Relaxed structures from a DFT study of an O vacancy near the interface of monoclinic HfO2(001) on amorphous SiO2

They can include metastable forms and reference structures, such as a clean host or a free molecule. Learned potentials proposed many of the starting structures, and made any amorphous part.

A periodic cell (Hf100O355Si78, charge -1, net moment 1 μB), relaxed in HSE06:
533
Lattice="11.5873 11.5557 0 -11.3424 11.5557 0 0 0 26.6217" pbc="T T T"
O -0.97 1.842 0.103
O 0.517 4.065 0.056
O 1.038 6.699 0.131
O 2.902 8.569 0.141
O -3.543 8.855 0.118
O 7.987 8.897 0.131
O -8.009 11.332 0.094
O 3.448 11.298 0.089
O -0.838 13.38 0.114
O 0.659 15.631 0.064
O 3.009 20.198 0.087
O 1.312 18.294 0.221
O -5.191 15.708 0.299
O 6.281 15.698 0.313
O -1.836 5.303 0.528
O 5.686 7.094 0.487
O 0.615 9.283 0.504
O 2.91 13.838 0.518
O -8.555 13.866 0.522
O -1.696 16.848 0.528
O 0.725 20.872 0.509
O -3.882 11.818 0.619
O 7.576 11.818 0.632
Hf -5.772 11.414 0.678
Hf 5.693 11.383 0.695
O -6.021 7.018 0.769
Hf 3.852 6.848 1.008
Hf -1.456 9.01 0.967
Hf 3.656 18.333 0.958
Hf -1.337 20.578 0.975
Hf 0.784 2.241 1.224
Hf 0.912 13.787 1.23
Hf -3.592 16.042 1.241
Hf -3.706 4.491 1.251
Hf -2.219 12.351 1.418
Hf 9.251 12.351 1.403
Hf 4.853 14.739 1.397
Hf -6.611 14.765 1.406
Hf -9.057 10.103 1.549
Hf 0.144 5.595 1.576
Hf 2.402 10.081 1.556
Hf 0.24 17.152 1.603
Hf -4.649 7.997 1.679
Hf 6.871 7.963 1.741
O 3.682 4.957 1.792
O -10.14 11.878 1.78
O 1.324 11.865 1.783
O -3.022 14.246 1.812
O 8.436 14.247 1.82
O 3.742 16.448 1.762
O -5.621 9.736 1.885
O 5.862 9.704 1.896
O -0.842 7.357 2.006
O -0.713 18.91 2.014
O -1.337 10.692 2.401
O 10.147 10.717 2.4
O -5.873 13.015 2.365
O 5.596 13 2.37
O -3.591 17.733 2.446
O 0.921 3.778 2.544
O -3.729 6.17 2.467
O 1.032 15.332 2.55
O -8.185 8.361 2.566
O 3.284 8.355 2.578
O -0.641 1.758 2.739
O -2.852 8.67 2.72
O 8.666 8.707 2.704
O -0.514 13.299 2.743
O 3.877 10.939 2.776
O -7.611 10.969 2.787
O -5.014 15.588 2.819
O 6.425 15.574 2.83
O 1.81 17.824 2.823
O 1.637 6.269 2.851
O -1.149 5.115 3.228
O -7.796 14.425 3.227
O 3.667 14.397 3.231
O -1.022 16.673 3.239
O 1.246 9.733 3.27
O -3.2 12.119 3.288
O 8.266 12.117 3.282
O 1.373 21.3 3.27
O -5.581 7.585 3.495
Hf -11.126 11.565 3.649
Hf 2.631 4.644 3.691
Hf -1.97 6.968 3.706
Hf 4.862 9.302 3.714
Hf -6.636 9.351 3.745
Hf 0.34 11.553 3.654
Hf 7.274 13.848 3.688
Hf -4.199 13.869 3.699
Hf 2.747 16.165 3.694
Hf -1.901 18.535 3.725
Hf -7.371 12.619 4.025
Hf 4.103 12.587 4.028
Hf 1.77 7.925 4.129
Hf -2.801 10.304 4.095
Hf 8.678 10.309 4.097
Hf -5.038 17.356 4.123
Hf 1.875 19.488 4.128
Hf -0.599 3.366 4.152
Hf -5.15 5.692 4.175
Hf -0.484 14.915 4.157
O 2.067 12.333 4.411
O -9.403 12.356 4.41
O -2.605 3.039 4.513
O 4.313 5.429 4.484
O -4.813 10.03 4.457
O 6.667 10.002 4.458
O -2.475 14.58 4.512
O 4.445 16.943 4.482
O -0.243 7.565 4.569
O -0.127 19.119 4.569
O -0.921 10.552 5.046
O 10.553 10.568 5.048
O -5.486 12.858 5.031
O 5.99 12.87 5.034
O 1.309 3.65 5.106
O -3.251 5.933 5.119
O 3.66 8.242 5.144
O 1.437 15.187 5.103
O -3.096 17.444 5.144
O -7.827 8.249 5.157
O -0.307 1.477 5.338
O -7.091 10.719 5.348
O 4.39 10.715 5.344
O -0.179 13.014 5.337
O 2.062 6.088 5.428
O -2.512 8.385 5.376
O -4.731 15.296 5.386
O 6.73 15.334 5.388
O 2.188 17.629 5.415
O -2.375 19.97 5.381
O 1.371 8.97 5.918
O -3.184 11.297 5.925
O 8.283 11.315 5.917
O -7.745 13.61 5.899
O 3.725 13.593 5.901
O 1.487 20.53 5.918
O -0.966 4.392 5.958
O 5.942 6.657 5.998
O -0.834 15.92 5.967
O -5.509 6.595 6.051
Hf 1.598 1.746 6.278
Hf -2.979 4.058 6.342
Hf -0.609 8.624 6.337
Hf -5.183 10.966 6.287
Hf 6.286 10.959 6.282
Hf 1.722 13.292 6.277
Hf -2.871 15.618 6.333
Hf -0.485 20.172 6.341
Hf 3.932 6.36 6.366
Hf 4.049 17.915 6.37
Hf -8.358 9.657 6.739
Hf 3.118 9.656 6.729
Hf -1.438 11.978 6.708
Hf 10.031 11.978 6.705
Hf -6.018 14.31 6.708
Hf 5.441 14.305 6.712
Hf 0.776 5.068 6.786
Hf -3.764 7.351 6.787
Hf 0.895 16.616 6.784
Hf -3.643 18.909 6.751
O -9.327 11.45 7.04
O 2.142 11.444 7.04
O 4.383 4.542 7.146
O -4.751 9.125 7.102
O 6.732 9.137 7.107
O -2.367 13.788 7.138
O 9.099 13.797 7.137
O 4.488 16.088 7.138
O -0.149 6.86 7.239
O -0.022 18.407 7.239
O -0.585 10.28 7.644
O -0.463 21.84 7.643
O 1.653 3.358 7.715
O -5.133 12.608 7.657
O 6.332 12.606 7.657
O 1.777 14.908 7.713
O -2.893 5.658 7.771
O -7.465 7.961 7.764
O 4 7.965 7.761
O -2.773 17.218 7.77
O 0.106 1.294 7.949
O -6.678 10.522 7.93
O 4.789 10.518 7.928
O 0.232 12.843 7.948
O 2.452 5.916 8.043
O -2.11 8.194 8.034
O -4.318 15.183 7.994
O 7.146 15.181 7.993
O 2.576 17.473 8.039
O -1.983 19.748 8.032
O 2.012 9.302 8.502
O -2.516 11.635 8.519
O 8.946 11.636 8.514
O -7.062 13.988 8.539
O 4.405 13.986 8.536
O 2.131 20.858 8.506
O -0.31 4.708 8.62
O 6.649 7.026 8.649
O -0.183 16.261 8.621
O -4.8 7.035 8.68
Hf -5.797 8.808 8.934
Hf 5.674 8.804 8.926
Hf -10.376 11.114 8.868
Hf 1.093 11.109 8.867
Hf -3.428 13.428 8.894
Hf 8.036 13.427 8.896
Hf 3.328 4.209 8.968
Hf 3.446 15.761 8.966
Hf -1.231 6.513 9.064
Hf -1.113 18.065 9.058
Hf 9.378 9.831 9.348
Hf 4.829 12.15 9.277
Hf -6.639 12.155 9.28
Hf 0.162 2.895 9.371
Hf -4.363 5.206 9.43
Hf 2.492 7.556 9.443
Hf -2.086 9.833 9.354
Hf 0.282 14.446 9.368
Hf -4.239 16.766 9.421
Hf 2.611 19.11 9.446
O -4.073 9.535 9.729
O 7.396 9.522 9.736
O -8.635 11.813 9.666
O 2.833 11.81 9.664
O -1.825 2.437 9.872
O 0.529 7.105 9.921
O -1.703 13.988 9.873
O -6.244 16.449 9.863
O 5.219 16.449 9.859
O 0.65 18.661 9.919
O -0.209 10.131 10.2
O -0.088 21.688 10.197
O 2.022 3.18 10.308
O -4.755 12.397 10.252
O 6.711 12.397 10.251
O 2.143 14.734 10.303
O -2.504 5.377 10.398
O -7.042 7.736 10.388
O 4.425 7.737 10.384
O -2.382 16.93 10.392
O 0.467 0.992 10.546
O -6.326 10.227 10.511
O 5.144 10.228 10.508
O 0.591 12.544 10.546
O -4.005 14.847 10.527
O 7.461 14.847 10.528
O 2.834 5.6 10.635
O 2.955 17.153 10.631
O -1.771 7.91 10.734
O -1.649 19.463 10.734
O 2.11 8.835 11.102
O -2.495 10.949 11.138
O 8.969 10.953 11.132
O -7.023 13.175 11.069
O 4.443 13.176 11.063
O 2.232 20.389 11.105
O -0.211 3.872 11.254
O -0.09 15.424 11.252
O -4.75 6.121 11.517
Hf -9.02 12.765 11.522
Hf 2.446 12.764 11.518
O -4.625 17.687 11.514
Hf -2.247 3.628 11.582
Hf 4.713 5.927 11.617
Hf -4.403 10.457 11.599
Hf 7.064 10.454 11.599
Hf -2.127 15.183 11.578
Hf 4.832 17.48 11.617
Hf 0.116 8.251 11.706
Hf 0.237 19.803 11.704
Hf -0.709 11.532 11.827
Hf 10.754 11.531 11.824
Hf -5.211 13.756 11.786
Hf 6.253 13.754 11.787
Hf -7.615 9.465 11.893
Hf 3.852 9.467 11.887
Hf 1.557 4.591 12.027
Hf 1.675 16.145 12.022
O -8.444 11.139 12.345
O 3.021 11.14 12.344
Hf -3.054 7.031 12.383
O -3.939 8.759 12.377
O 7.534 8.764 12.389
Hf -2.93 18.589 12.386
O -6.331 15.413 12.485
O 5.133 15.412 12.485
O 1.461 6.875 12.571
O 1.584 18.423 12.565
O -0.447 9.838 12.709
O -0.326 21.392 12.705
O 2.544 2.891 12.849
O -1.709 13.199 12.799
O 9.758 13.202 12.796
O 2.663 14.444 12.841
O -4.143 12.227 12.877
O 7.325 12.227 12.875
O -7.465 7.709 12.997
O 4.005 7.715 12.994
O -3.728 14.626 13.037
O 7.736 14.626 13.036
O -2.115 4.941 13.089
O -6.011 10.506 13.084
O 5.454 10.507 13.082
O -1.993 16.499 13.082
O -0.982 7.069 13.18
O -10.657 12.203 13.153
O 0.807 12.206 13.155
O -0.856 18.625 13.181
O 3.289 5.394 13.264
O 3.41 16.942 13.265
Si -7.341 14.665 13.539
Si 4.118 14.663 13.534
Si 2.718 6.885 13.582
O -6.563 13.157 13.604
O 4.901 13.157 13.595
Si -3.098 13.259 13.64
Si 8.369 13.259 13.639
O 0.596 16.332 13.649
Si 2.836 18.432 13.581
O 0.475 4.78 13.652
Si -0.877 5.579 13.935
Si -0.755 17.132 13.932
Si -6.313 11.608 14.23
Si 5.151 11.61 14.227
O 1.6 9.82 14.269
O 1.718 21.366 14.264
O -3.4 6.926 14.366
O -3.268 18.48 14.371
Si -10.65 11.268 14.459
Si 0.817 11.275 14.465
O -7.431 15.093 15.049
O 4.013 15.069 15.049
O 2.308 7.404 15.061
O -0.683 11.008 15.07
O 10.776 11.004 15.057
O -7.548 11.057 15.072
O 3.919 11.063 15.073
O 2.418 18.948 15.059
O -3.154 13.235 15.264
O 8.315 13.238 15.263
O -5.212 11.799 15.386
O 6.254 11.808 15.378
O -1.052 5.376 15.538
Si 1.618 8.795 15.534
O -0.935 16.92 15.532
Si 1.731 20.341 15.531
O -2.495 9.091 15.575
O 8.959 9.097 15.583
O -9.844 11.943 15.716
O 1.625 11.956 15.718
Si -3.245 7.65 15.776
Si -3.114 19.201 15.783
O 0.076 8.637 15.962
Si -1.107 9.758 16.021
O 0.188 20.191 15.961
Si -0.991 21.317 16.016
Si -4.457 12.934 16.231
Si 7.007 12.944 16.225
Si -8.575 11.112 16.296
Si 2.893 11.126 16.299
O 6.774 7.833 16.44
O -4.699 7.866 16.426
O -5.352 14.283 16.447
O 6.117 14.297 16.433
Si -6.742 15.131 16.493
Si 4.722 15.138 16.482
O -9.008 9.581 16.671
O 2.459 9.596 16.676
O 4.776 5.142 16.816
O 4.884 16.714 16.773
O -2.456 6.861 16.983
O -2.306 18.425 16.985
Si -1.219 5.832 17.076
Si -1.082 17.381 17.069
O -1.222 10.3 17.522
O 10.248 10.32 17.511
O -7.835 14.503 17.49
O 3.649 14.522 17.508
O 0.13 6.564 17.584
O 4.564 7.705 17.648
O -7.951 11.86 17.57
O 3.52 11.878 17.569
O 0.283 18.094 17.565
O -6.891 7.703 17.669
O -4.13 12.323 17.69
O 7.323 12.332 17.686
Si -5.382 8.313 17.8
Si 6.072 8.313 17.793
Si 4.184 6.151 17.941
O -5.152 9.898 17.904
O 6.311 9.9 17.863
Si 4.322 17.699 17.934
O 2.602 6 18.109
O 2.745 17.544 18.146
O -1.449 4.664 18.22
O -1.32 16.213 18.212
Si -8.283 13.235 18.363
Si 3.196 13.25 18.373
O 1.488 1.702 18.696
Si -4.427 11.088 18.725
Si 7.028 11.082 18.702
O 1.625 13.278 18.706
Si 1.189 6.369 18.777
Si 1.319 17.916 18.781
Si -1.393 10.583 19.086
Si 10.06 10.585 19.076
O -4.81 7.682 19.192
O 6.618 7.713 19.209
O 4.93 5.691 19.294
O 5.106 17.201 19.253
O -2.99 10.695 19.381
O 8.462 10.687 19.36
O -0.595 11.933 19.444
O 10.85 11.933 19.457
O 1.326 7.716 19.636
O 1.437 19.272 19.629
Si -0.757 4.376 19.691
O 0.65 5.178 19.725
O -7.377 13.286 19.68
O 4.103 13.29 19.689
Si -0.641 15.929 19.689
O 0.763 16.736 19.733
Si 0.379 1.465 19.855
O -5.499 11.419 19.882
O 5.949 11.391 19.859
Si 0.511 13.026 19.858
O -0.6 20.943 19.931
O -0.446 2.833 20.001
O -0.709 9.393 19.95
O -0.325 14.388 20.009
Si -5.326 6.421 20.059
Si 6.104 6.456 20.085
O -4.088 5.443 20.33
O -3.998 17.028 20.33
Si 0.738 8.918 20.514
O -9.649 10.121 20.455
O 1.831 10.123 20.46
Si 0.844 20.472 20.503
Si 4.949 12.348 20.681
Si -6.53 12.36 20.685
O -1.676 4.862 20.931
O -1.579 16.418 20.912
O -10.16 12.551 21.202
O 1.313 12.552 21.204
O -6.015 6.816 21.479
O 5.44 6.851 21.517
O -7.665 11.548 21.544
O 3.811 11.552 21.55
O -5.544 13.313 21.518
O 5.97 13.276 21.504
Si -3.14 5.012 21.564
Si -9.268 11.233 21.585
Si 2.209 11.236 21.589
Si -3.038 16.586 21.552
O 5.351 15.747 21.994
O -6.151 15.789 22.029
O 0.582 8.474 22.066
O -3.622 15.172 22.146
O 0.672 20.033 22.055
O 7.874 15.148 22.16
Si -5.123 14.589 22.389
Si 6.374 14.552 22.382
Si 5.022 5.738 22.618
Si 5.15 17.251 22.57
O -3.178 6.195 22.691
O -3.05 17.766 22.681
O -9.743 10.601 23.019
O 1.74 10.607 23.025
O 3.659 17.369 23.111
O 3.549 5.894 23.197
Si 0.784 9.325 23.428
Si 0.871 20.886 23.415
O -5.47 5.842 23.852
O -5.288 14.044 23.911
O 6.182 14.01 23.902
O -5.322 17.416 23.878
Si -4.075 6.607 23.997
O -0.655 9.802 23.961
Si -3.926 18.18 24.002
O -0.561 21.373 23.954
O -4.353 8.168 24.262
O 7.163 8.186 24.27
O -1.197 12.24 24.335
O 10.275 12.261 24.326
O -0.213 2.989 24.414
O 1.711 4.695 24.386
O -0.109 14.528 24.43
O 1.841 16.195 24.367
O -3.161 10.392 24.491
O 8.29 10.434 24.507
Si 3.213 5.196 24.632
O 1.394 8.416 24.61
O -7.811 13.001 24.597
O 3.657 12.972 24.595
Si 3.344 16.71 24.568
O 1.462 19.96 24.597
O -0.775 5.489 24.756
Si -1.636 10.747 24.805
Si 9.819 10.777 24.808
O -0.605 17.051 24.767
Si -6.536 13.999 24.916
Si 4.934 13.968 24.909
O 4.276 15.43 24.928
O -7.2 15.456 24.945
Si 0.329 4.366 25.076
Si 0.463 15.897 25.079
Si -0.362 1.621 25.21
Si -0.243 13.153 25.217
O -3.329 6.01 25.305
Si -4.185 9.418 25.298
Si 7.302 9.425 25.324
O -3.163 17.568 25.291
O -5.511 10.22 25.701
O 5.957 10.202 25.721
O -10.205 12.641 25.684
O 1.258 12.62 25.677
O 3.569 17.753 25.718
Si -1.789 6.212 25.779
O 3.421 6.184 25.832
Si -1.635 17.763 25.782
O -1.386 7.734 25.991
Si 2.892 12.633 25.988
Si -8.571 12.663 25.991
O -1.179 19.268 26.014
Si 1.413 8.162 26.207
Si 1.508 19.771 26.197
O -1.476 10.753 26.42
O 9.998 10.782 26.421
O -6.132 13.388 26.378
O 5.333 13.37 26.378
